Relaxed surfaces of Y4Zr3O12 (P-1)

Miller indices refer to the conventional cell with roughly a = 6.3 Å, b = 6.4 Å, c = 6.5 Å, alpha = 99.8°, beta = 98.5°, gamma = 99.6°. A slab's termination, or an adsorbate's site, needn't be the most stable one. Unless it was free, the lattice is the bulk crystal's, which may come from another functional.

A (310) slab (48 O, 16 Y and 12 Zr atoms), relaxed in r2SCAN with the first 38 atoms held:
76
Lattice="6.5521 0 0 2.3485 20.9746 0 0 0 21.7296" pbc="T T F"
O 6.273 10.965 9.483
O 2.501 18.7 9.627
O 4.695 8.212 9.676
Y 6.896 17.925 9.694
Zr 4.258 6.135 9.842
O 4.39 12.9 9.848
O 2.091 0.616 9.865
O 6.374 2.434 9.934
Y 2.055 2.877 9.87
Zr 6.714 8.971 9.948
O 2.486 5.042 10.049
Y 4.821 15.064 10.026
O 7.054 15.507 9.962
O 4.784 17.325 10.032
Zr 2.618 11.807 10.054
Y 6.531 0.016 10.203
O 2.18 9.729 10.221
O 6.723 20.216 10.269
O 7.155 6.976 10.414
O 5.18 4.963 11.316
O 3.602 2.21 11.509
Y 5.803 11.923 11.527
O 7.959 12.698 11.46
Zr 3.164 0.133 11.675
O 3.296 6.897 11.68
O 3.347 15.589 11.698
Y 3.31 17.85 11.703
Zr 5.62 2.969 11.781
O 5.96 9.505 11.795
O 7.629 17.407 11.767
Zr 1.525 5.805 11.887
Y 3.728 9.062 11.859
O 3.691 11.323 11.865
O 3.741 20.014 11.882
Y 7.787 14.989 12.036
O 1.087 3.727 12.054
O 5.63 14.214 12.102
O 6.061 0.974 12.247
O 6.039 14.022 7.796
O 5.034 18.883 7.839
O 7.94 17.043 7.87
Y 5.668 2.965 8.025
O 1.131 3.765 7.954
O 3.738 11.038 8.014
O 3.084 6.756 8.142
O 7.42 8.519 8.095
O 5.735 0.456 8.159
Zr 5.328 12.162 8.248
Zr 7.881 14.993 8.235
Y 3.638 0.145 8.269
O 3.605 2.266 8.338
Y 3.004 8.834 8.257
Zr 3.552 17.69 8.324
Y 1.082 5.867 8.446
O 3.424 15.593 8.417
O 5.436 5.172 8.535
O 1.928 13.161 8.749
O 6.202 19.753 12.981
O 6.898 6.767 13.194
Y 4.7 6.072 13.283
O 4.706 17.321 13.312
O 2.177 9.673 13.392
Zr 4.579 15.224 13.406
Y 2.778 3.105 13.472
Y 2.144 11.794 13.461
Zr 6.801 17.921 13.495
Zr 2.803 20.752 13.481
O 4.914 3.42 13.634
O 2.698 5.183 13.587
O 6.599 11.484 13.571
O 2.044 0.901 13.716
Y 6.666 8.974 13.704
O 4.651 8.174 13.776
O 3.096 14.031 13.891
O 6.743 15.871 13.86
O 8.644 18.892 13.933

A (310) slab with F added as an adsorbate (1 F, 48 O, 16 Y and 12 Zr atoms, net moment 1 μB), relaxed in r2SCAN with the first 38 atoms held:
77
Lattice="6.5521 0 0 2.3485 20.9746 0 0 0 21.7296" pbc="T T F"
O 6.039 14.022 6.546
O 7.94 17.043 6.62
O 5.034 18.883 6.589
O 1.131 3.765 6.704
Y 5.668 2.965 6.775
O 7.42 8.519 6.845
O 3.738 11.038 6.764
O 5.735 0.456 6.909
O 3.084 6.756 6.892
Y 3.638 0.145 7.019
Y 3.004 8.834 7.007
Zr 5.328 12.162 6.998
Zr 7.881 14.993 6.985
O 3.605 2.266 7.088
Zr 3.552 17.69 7.074
Y 1.082 5.867 7.196
O 3.424 15.593 7.167
O 5.436 5.172 7.285
O 1.928 13.161 7.499
O 6.273 10.965 8.233
O 4.695 8.212 8.426
Y 6.896 17.925 8.444
O 2.501 18.7 8.377
O 2.091 0.616 8.615
Y 2.055 2.877 8.62
Zr 4.258 6.135 8.592
O 4.39 12.9 8.598
O 6.374 2.434 8.684
Zr 6.714 8.971 8.698
O 7.054 15.507 8.712
O 2.486 5.042 8.799
Zr 2.618 11.807 8.804
Y 4.821 15.064 8.776
O 4.784 17.325 8.782
Y 6.531 0.016 8.953
O 2.18 9.729 8.971
O 6.723 20.216 9.019
O 7.155 6.976 9.164
O 5.211 4.973 10.114
O 3.597 2.244 10.341
O 1.478 12.67 10.289
Zr 3.131 0.1 10.466
O 3.298 6.896 10.478
Y 5.867 11.869 10.498
O 3.415 15.578 10.484
O 7.66 17.296 10.523
Zr 5.637 3.029 10.622
O 5.986 9.566 10.562
O 3.731 11.317 10.603
Y 3.341 17.899 10.569
O 3.648 20.059 10.599
Zr 1.507 5.801 10.736
O 1.092 3.661 10.824
Y 3.735 9.031 10.763
O 5.689 14.13 10.757
Y 7.849 14.938 10.876
O 5.829 0.887 11.063
O 6.103 19.576 11.655
O 6.848 6.814 11.981
Y 4.671 5.945 12.076
Zr 4.662 15.169 12.125
O 4.728 17.209 12.145
Y 2.291 11.847 12.244
Zr 6.842 17.868 12.233
O 2.081 0.909 12.282
Y 2.766 3.024 12.252
O 2.302 9.623 12.322
O 4.904 3.616 12.413
O 2.628 5.188 12.37
Zr 2.691 20.81 12.372
Y 6.756 9.053 12.49
O 6.724 11.387 12.463
O 2.117 18.814 12.538
O 4.703 8.176 12.644
O 3.17 13.915 12.645
O 6.76 15.744 12.615
F 6.338 0.467 14.139

A (310) slab with F added as an adsorbate (1 F, 48 O, 16 Y and 12 Zr atoms, net moment 1 μB), relaxed in r2SCAN with the first 38 atoms held:
77
Lattice="6.5521 0 0 2.3485 20.9746 0 0 0 21.7296" pbc="T T F"
O 6.039 14.022 6.546
O 7.94 17.043 6.62
O 5.034 18.883 6.589
O 1.131 3.765 6.704
Y 5.668 2.965 6.775
O 7.42 8.519 6.845
O 3.738 11.038 6.764
O 5.735 0.456 6.909
O 3.084 6.756 6.892
Y 3.638 0.145 7.019
Y 3.004 8.834 7.007
Zr 5.328 12.162 6.998
Zr 7.881 14.993 6.985
O 3.605 2.266 7.088
Zr 3.552 17.69 7.074
Y 1.082 5.867 7.196
O 3.424 15.593 7.167
O 5.436 5.172 7.285
O 1.928 13.161 7.499
O 6.273 10.965 8.233
O 4.695 8.212 8.426
Y 6.896 17.925 8.444
O 2.501 18.7 8.377
O 2.091 0.616 8.615
Y 2.055 2.877 8.62
Zr 4.258 6.135 8.592
O 4.39 12.9 8.598
O 6.374 2.434 8.684
Zr 6.714 8.971 8.698
O 7.054 15.507 8.712
O 2.486 5.042 8.799
Zr 2.618 11.807 8.804
Y 4.821 15.064 8.776
O 4.784 17.325 8.782
Y 6.531 0.016 8.953
O 2.18 9.729 8.971
O 6.723 20.216 9.019
O 7.155 6.976 9.164
O 5.155 4.94 10.14
O 1.512 12.691 10.348
Zr 3.221 0.102 10.391
O 3.499 2.181 10.44
O 3.399 15.607 10.418
O 3.29 6.895 10.484
O 3.777 11.288 10.536
Y 3.381 17.851 10.477
Zr 5.619 3.056 10.636
O 6.007 9.577 10.6
O 7.679 17.411 10.605
Zr 1.525 5.788 10.716
Y 3.757 9.035 10.734
Y 5.913 11.892 10.719
O 5.679 14.206 10.746
O 3.581 20.105 10.696
O 1.055 3.652 10.849
O 5.658 0.811 11.038
Y 7.833 14.97 10.964
O 5.955 19.614 11.678
O 6.864 6.725 11.994
Y 4.652 5.999 12.097
Zr 4.559 15.135 12.119
Y 2.589 11.994 12.244
O 4.616 17.211 12.153
Y 2.698 3.032 12.32
O 2.274 9.696 12.328
Zr 6.738 17.887 12.298
Zr 2.611 20.779 12.292
O 2.637 5.167 12.38
O 4.885 3.531 12.451
Y 6.706 8.88 12.503
O 4.654 8.178 12.601
O 7.066 11.199 12.563
O 2.773 14.253 12.557
F 4.791 12.623 12.663
O 6.648 15.837 12.66
O 1.697 1.053 12.764
O 8.399 19.004 12.913

A (310) slab (48 O, 16 Y and 12 Zr atoms), relaxed in r2SCAN with the first 38 atoms held:
76
Lattice="6.5521 0 0 2.3485 20.9746 0 0 0 21.7296" pbc="T T F"
O 6.039 14.022 6.546
O 7.94 17.043 6.62
O 5.034 18.883 6.589
O 1.131 3.765 6.704
Y 5.668 2.965 6.775
O 7.42 8.519 6.845
O 3.738 11.038 6.764
O 5.735 0.456 6.909
O 3.084 6.756 6.892
Y 3.638 0.145 7.019
Y 3.004 8.834 7.007
Zr 5.328 12.162 6.998
Zr 7.881 14.993 6.985
O 3.605 2.266 7.088
Zr 3.552 17.69 7.074
Y 1.082 5.867 7.196
O 3.424 15.593 7.167
O 5.436 5.172 7.285
O 1.928 13.161 7.499
O 6.273 10.965 8.233
O 4.695 8.212 8.426
Y 6.896 17.925 8.444
O 2.501 18.7 8.377
O 2.091 0.616 8.615
Y 2.055 2.877 8.62
Zr 4.258 6.135 8.592
O 4.39 12.9 8.598
O 6.374 2.434 8.684
Zr 6.714 8.971 8.698
O 7.054 15.507 8.712
O 2.486 5.042 8.799
Zr 2.618 11.807 8.804
Y 4.821 15.064 8.776
O 4.784 17.325 8.782
Y 6.531 0.016 8.953
O 2.18 9.729 8.971
O 6.723 20.216 9.019
O 7.155 6.976 9.164
O 5.167 4.949 10.147
O 1.438 12.703 10.276
Zr 3.233 0.123 10.396
O 3.515 2.18 10.436
O 3.38 15.628 10.448
O 3.304 6.905 10.491
Y 5.832 11.864 10.492
Y 3.359 17.878 10.476
Zr 5.642 3.078 10.637
O 5.959 9.594 10.556
O 3.691 11.358 10.614
O 7.668 17.405 10.574
Zr 1.536 5.82 10.738
O 3.617 20.106 10.691
Y 3.696 9.045 10.847
O 5.649 14.18 10.783
O 1.071 3.66 10.858
Y 7.838 14.924 10.942
O 5.692 0.81 11.03
O 6.025 19.666 11.721
O 6.893 6.789 11.982
Y 4.684 6.04 12.109
Zr 4.595 15.212 12.114
O 4.66 17.273 12.128
Y 2.199 11.839 12.245
Y 2.725 3.054 12.32
O 2.205 9.693 12.292
Zr 6.775 17.917 12.273
Zr 2.641 20.789 12.281
O 2.665 5.176 12.391
O 4.907 3.509 12.459
Y 6.678 9.013 12.483
O 6.637 11.461 12.471
O 4.678 8.167 12.631
O 3.029 14.044 12.589
O 6.692 15.825 12.638
O 1.735 1.045 12.739
O 8.487 18.951 12.843

A (310) slab with F added as an adsorbate (1 F, 48 O, 16 Y and 12 Zr atoms, net moment 1 μB), relaxed in HSE06+D4 with the first 38 atoms held:
77
Lattice="6.5521 0 0 2.3485 20.9746 0 0 0 21.7296" pbc="T T F"
O 6.039 14.022 6.546
O 7.94 17.043 6.62
O 5.034 18.883 6.589
O 1.131 3.765 6.704
Y 5.668 2.965 6.775
O 7.42 8.519 6.845
O 3.738 11.038 6.764
O 5.735 0.456 6.909
O 3.084 6.756 6.892
Y 3.638 0.145 7.019
Y 3.004 8.834 7.007
Zr 5.328 12.162 6.998
Zr 7.881 14.993 6.985
O 3.605 2.266 7.088
Zr 3.552 17.69 7.074
Y 1.082 5.867 7.196
O 3.424 15.593 7.167
O 5.436 5.172 7.285
O 1.928 13.161 7.499
O 6.273 10.965 8.233
O 4.695 8.212 8.426
Y 6.896 17.925 8.444
O 2.501 18.7 8.377
O 2.091 0.616 8.615
Y 2.055 2.877 8.62
Zr 4.258 6.135 8.592
O 4.39 12.9 8.598
O 6.374 2.434 8.684
Zr 6.714 8.971 8.698
O 7.054 15.507 8.712
O 2.486 5.042 8.799
Zr 2.618 11.807 8.804
Y 4.821 15.064 8.776
O 4.784 17.325 8.782
Y 6.531 0.016 8.953
O 2.18 9.729 8.971
O 6.723 20.216 9.019
O 7.155 6.976 9.164
O 5.185 4.952 10.092
O 3.599 2.222 10.328
O 1.516 12.67 10.288
Zr 3.112 0.089 10.417
O 3.297 6.903 10.48
Y 5.898 11.874 10.491
O 3.428 15.544 10.5
O 7.686 17.292 10.494
Zr 5.628 2.998 10.561
O 6.002 9.563 10.556
O 3.769 11.297 10.554
Y 3.361 17.891 10.562
O 3.639 20.044 10.587
Zr 1.498 5.803 10.7
Y 3.772 9.022 10.669
O 5.717 14.115 10.715
O 1.064 3.686 10.808
Y 7.837 14.968 10.783
O 5.861 0.902 11.059
O 6.081 19.533 11.587
O 6.793 6.853 11.94
Y 4.66 5.836 12.03
Zr 4.717 15.144 12.107
O 4.748 17.181 12.132
O 2.089 0.898 12.236
Y 2.745 3.009 12.195
Y 2.38 11.846 12.204
Zr 6.843 17.872 12.185
O 2.606 5.183 12.325
O 2.416 9.611 12.276
Zr 2.709 20.805 12.341
O 4.871 3.607 12.364
Y 6.899 9.094 12.437
O 6.811 11.352 12.426
O 6.791 15.727 12.543
O 8.651 18.823 12.503
O 4.816 8.097 12.666
O 3.379 13.799 12.705
F 6.398 0.45 14.121

A (310) slab (48 O, 16 Y and 12 Zr atoms), relaxed in HSE06+D4 with the first 38 atoms held:
76
Lattice="6.5521 0 0 2.3485 20.9746 0 0 0 21.7296" pbc="T T F"
O 6.039 14.022 6.546
O 7.94 17.043 6.62
O 5.034 18.883 6.589
O 1.131 3.765 6.704
Y 5.668 2.965 6.775
O 7.42 8.519 6.845
O 3.738 11.038 6.764
O 5.735 0.456 6.909
O 3.084 6.756 6.892
Y 3.638 0.145 7.019
Y 3.004 8.834 7.007
Zr 5.328 12.162 6.998
Zr 7.881 14.993 6.985
O 3.605 2.266 7.088
Zr 3.552 17.69 7.074
Y 1.082 5.867 7.196
O 3.424 15.593 7.167
O 5.436 5.172 7.285
O 1.928 13.161 7.499
O 6.273 10.965 8.233
O 4.695 8.212 8.426
Y 6.896 17.925 8.444
O 2.501 18.7 8.377
O 2.091 0.616 8.615
Y 2.055 2.877 8.62
Zr 4.258 6.135 8.592
O 4.39 12.9 8.598
O 6.374 2.434 8.684
Zr 6.714 8.971 8.698
O 7.054 15.507 8.712
O 2.486 5.042 8.799
Zr 2.618 11.807 8.804
Y 4.821 15.064 8.776
O 4.784 17.325 8.782
Y 6.531 0.016 8.953
O 2.18 9.729 8.971
O 6.723 20.216 9.019
O 7.155 6.976 9.164
O 5.157 4.94 10.123
O 1.442 12.695 10.259
Zr 3.206 0.116 10.376
O 3.54 2.164 10.398
O 3.385 15.618 10.432
O 3.312 6.907 10.463
O 5.958 9.598 10.528
Y 5.832 11.861 10.475
O 7.685 17.398 10.549
Y 3.367 17.865 10.456
Zr 5.652 3.079 10.606
O 3.696 11.35 10.588
Zr 1.552 5.821 10.713
O 3.609 20.084 10.652
O 1.074 3.667 10.828
Y 3.703 9.042 10.815
O 5.655 14.175 10.759
Y 7.837 14.924 10.9
O 5.744 0.825 11.028
O 6.009 19.622 11.642
O 6.906 6.776 11.953
Y 4.697 6.042 12.065
Zr 4.601 15.201 12.08
O 4.665 17.253 12.101
O 2.208 9.686 12.246
Y 2.202 11.826 12.207
Zr 6.774 17.911 12.225
Zr 2.675 20.783 12.242
Y 2.751 3.052 12.257
O 2.69 5.168 12.336
O 4.915 3.497 12.416
Y 6.691 9 12.433
O 6.651 11.447 12.432
O 1.821 1.005 12.617
O 4.697 8.16 12.578
O 3.066 14.022 12.561
O 6.7 15.827 12.582
O 8.466 18.976 12.799
